Relaxed structures from a DFT study of one H2S molecule on free-standing monolayer h-BN with a six-atom hole (one ring) whose 6 rim atoms each carry one H

They can include metastable forms, forms that only their symmetry keeps from distorting, and reference structures, such as a clean host or a free molecule. Many lattices were held, and may come from another functional. Learned potentials proposed many of the starting structures, and made any amorphous part.

A sheet (33 B, 8 H, 33 N and 1 S atoms), relaxed in r2SCAN+rVV10:
75
Lattice="14.9898 0 0 -7.4949 12.9816 0 0 0 14" pbc="T T F"
H 7.496 11.233 5.476
B 7.497 10.046 5.624
H -5.811 12.005 5.647
H 1.493 0.86 5.683
N 6.252 9.356 5.716
N 8.743 9.356 5.703
B -4.988 10.079 5.729
N -4.943 11.498 5.716
H 5.817 12.007 5.717
N 3.752 0.718 5.801
H 13.502 0.857 5.759
B 12.468 1.449 5.844
B 2.526 1.45 5.789
N 4.999 7.198 5.839
N 7.497 7.197 5.811
N 9.995 7.198 5.839
B -3.743 7.919 5.836
B 3.748 7.92 5.839
B 6.247 7.913 5.791
B 8.747 7.913 5.787
N -3.742 9.358 5.797
N 3.746 9.358 5.813
B -2.494 10.085 5.827
B 2.498 10.085 5.844
B 4.993 10.08 5.756
N -2.49 11.528 5.823
N 4.949 11.499 5.768
B -3.738 12.248 5.774
B 3.743 12.248 5.821
N 6.25 0.711 5.874
N 8.744 0.711 5.891
N 11.242 0.717 5.851
B 5.005 1.435 5.857
B 7.497 1.432 5.892
B 9.989 1.435 5.889
N 2.507 2.873 5.885
N 5.001 2.875 5.882
N 7.497 2.875 5.898
N 9.992 2.876 5.908
N 12.487 2.873 5.92
B 1.251 3.601 5.936
B 3.755 3.599 5.891
B 6.25 3.596 5.89
B 8.744 3.596 5.901
B 11.239 3.599 5.918
N -1.25 5.044 5.92
N 1.254 5.044 5.911
N 3.752 5.039 5.895
N 6.249 5.037 5.88
N 8.745 5.037 5.887
N 11.242 5.039 5.911
B -2.497 5.761 5.902
B 0.002 5.761 5.911
B 2.501 5.761 5.891
B 4.999 5.758 5.873
B 7.497 5.755 5.862
B 9.995 5.758 5.882
N -2.496 7.201 5.874
N 0.002 7.203 5.893
N 2.5 7.202 5.872
B -1.246 7.923 5.876
B 1.251 7.923 5.877
N -1.246 9.364 5.862
N 1.25 9.364 5.868
B 0.002 10.085 5.869
N 0.002 11.528 5.873
N 2.494 11.528 5.852
B -1.245 12.249 5.859
B 1.249 12.249 5.875
N 0.003 2.933 6.009
B -1.246 3.601 5.952
H 0.003 1.928 6.074
H -6.427 11.898 7.971
H 6.628 11.822 8.05
S 7.585 12.634 8.524

A sheet (33 B, 8 H, 33 N and 1 S atoms), relaxed in r2SCAN+rVV10:
75
Lattice="14.9898 0 0 -7.4949 12.9816 0 0 0 14" pbc="T T F"
H 1.489 0.869 5.521
H 7.476 11.245 5.644
H -5.827 12.003 5.647
N 3.74 0.722 5.745
B 2.518 1.456 5.684
N -4.956 11.502 5.72
H 13.482 0.855 5.766
B 4.993 1.439 5.832
N 2.494 2.877 5.805
N -3.756 9.362 5.834
N 8.728 9.362 5.79
B -5.003 10.083 5.774
B -2.508 10.088 5.847
B 7.48 10.055 5.761
N -2.503 11.532 5.821
B -3.75 12.251 5.751
N 6.236 0.715 5.873
N 8.729 0.715 5.929
N 11.227 0.721 5.921
B 7.483 1.436 5.91
B 9.975 1.438 5.934
B 12.452 1.45 5.866
H -0.014 1.927 5.911
N -0.011 2.934 5.909
N 4.988 2.879 5.864
N 7.483 2.878 5.919
N 9.978 2.879 5.937
N 12.472 2.877 5.909
B -1.262 3.604 5.909
B 1.238 3.605 5.861
B 3.742 3.603 5.859
B 6.237 3.6 5.902
B 8.73 3.6 5.931
B 11.225 3.603 5.931
N -1.264 5.047 5.913
N 1.241 5.047 5.886
N 3.738 5.042 5.897
N 6.235 5.041 5.914
N 8.731 5.041 5.925
N 11.228 5.043 5.931
B -2.511 5.765 5.917
B -0.012 5.765 5.905
B 2.487 5.765 5.894
B 4.986 5.762 5.909
B 7.483 5.76 5.913
B 9.981 5.762 5.919
N -2.51 7.205 5.903
N -0.012 7.206 5.911
N 2.486 7.205 5.906
N 4.985 7.202 5.911
N 7.483 7.201 5.89
N 9.981 7.202 5.89
B -3.758 7.923 5.877
B -1.261 7.926 5.901
B 1.237 7.927 5.91
B 3.734 7.924 5.907
B 6.233 7.919 5.89
B 8.733 7.918 5.861
N -1.26 9.368 5.887
N 1.236 9.368 5.913
N 3.732 9.362 5.908
N 6.238 9.362 5.861
B -0.012 10.089 5.9
B 2.485 10.089 5.917
B 4.98 10.087 5.909
N -0.012 11.532 5.897
N 2.479 11.531 5.922
B -1.258 12.253 5.864
B 1.235 12.253 5.916
B 3.731 12.25 5.935
N 4.935 11.503 5.961
H 5.806 12.007 6
H -6.071 12.343 8.002
H 0.85 1.154 8.454
S -7.193 12.91 8.479

A sheet (33 B, 8 H, 33 N and 1 S atoms), relaxed in r2SCAN+rVV10:
75
Lattice="14.9898 0 0 -7.4949 12.9816 0 0 0 14" pbc="T T F"
S 14.783 0.21 5.494
H 6.038 12.81 5.806
H -0.416 1.457 5.946
H -5.785 12.023 7.944
B -4.959 10.104 8.047
N -4.914 11.52 8
N 3.782 0.738 8.102
N 6.28 0.733 8.082
N 8.774 0.733 8.13
B 5.034 1.456 8.088
B 7.526 1.454 8.099
N 5.031 2.897 8.089
N 7.527 2.896 8.09
B 3.785 3.62 8.113
B 6.28 3.618 8.079
B 8.773 3.618 8.109
N 1.285 5.065 8.148
N 3.781 5.06 8.093
N 6.278 5.058 8.068
N 8.776 5.058 8.086
N 11.272 5.06 8.137
B -2.468 5.783 8.143
B 0.032 5.782 8.148
B 2.532 5.782 8.111
B 5.029 5.779 8.074
B 7.527 5.778 8.07
B 10.024 5.78 8.096
N -2.466 7.222 8.109
N 0.032 7.223 8.115
N 2.53 7.222 8.098
N 5.028 7.22 8.075
N 7.527 7.219 8.066
N 10.026 7.219 8.073
B -3.714 7.942 8.085
B -1.216 7.944 8.105
B 1.281 7.944 8.105
B 3.778 7.941 8.093
B 6.278 7.937 8.081
B 8.777 7.937 8.066
N -3.711 9.38 8.072
N -1.215 9.385 8.091
N 1.28 9.385 8.105
N 3.776 9.38 8.115
N 6.283 9.38 8.119
N 8.772 9.38 8.074
B -2.465 10.106 8.078
B 0.032 10.106 8.101
B 2.529 10.106 8.124
B 5.024 10.102 8.139
B 7.529 10.075 8.146
N -2.459 11.549 8.079
N 0.032 11.549 8.105
B -3.711 12.267 8.06
B -1.215 12.27 8.09
B 1.278 12.271 8.131
N 11.27 0.739 8.246
B 2.56 1.466 8.193
B 10.017 1.457 8.176
N 2.538 2.894 8.171
N 10.022 2.897 8.159
N 0.032 2.954 8.246
B -1.219 3.625 8.241
B 1.284 3.623 8.194
B 11.267 3.622 8.185
N -1.221 5.065 8.178
H 7.533 11.265 8.246
N 2.523 11.55 8.153
N 4.979 11.522 8.176
H 5.853 12.021 8.211
B 3.772 12.268 8.201
H 1.532 0.867 8.3
B 12.489 1.472 8.348
H 0.036 1.948 8.306
N 12.515 2.896 8.268
H 13.515 0.877 8.506
